Relaxed surfaces of BiSnTe3 (P-31m)

Miller indices refer to the conventional cell with roughly a = 7.5 Å, c = 7.4 Å. A slab's termination, or an adsorbate's site, needn't be the most stable one. Unless it was free, the lattice is the bulk crystal's, which may come from another functional.

A (0001) slab (4 Bi, 4 Sn and 12 Te atoms), relaxed in r2SCAN+rVV10:
20
Lattice="7.5044 0 0 -3.7522 6.499 0 0 0 26.0124" pbc="T T F"
Te 4.822 0 7.228
Te 1.341 2.323 7.228
Te -2.411 4.176 7.228
Sn 0 0 7.917
Bi 3.752 2.166 9.296
Bi 0 4.333 9.296
Sn 0 0 10.653
Te 2.67 0 11.371
Te -1.335 2.312 11.371
Te 2.417 4.187 11.371
Te 4.834 0 14.641
Te 1.335 2.312 14.641
Te -2.417 4.187 14.641
Sn 0 0 15.359
Bi 3.752 2.166 16.716
Bi 0 4.333 16.716
Sn 0 0 18.096
Te 2.682 0 18.785
Te -1.341 2.323 18.785
Te 2.411 4.176 18.785
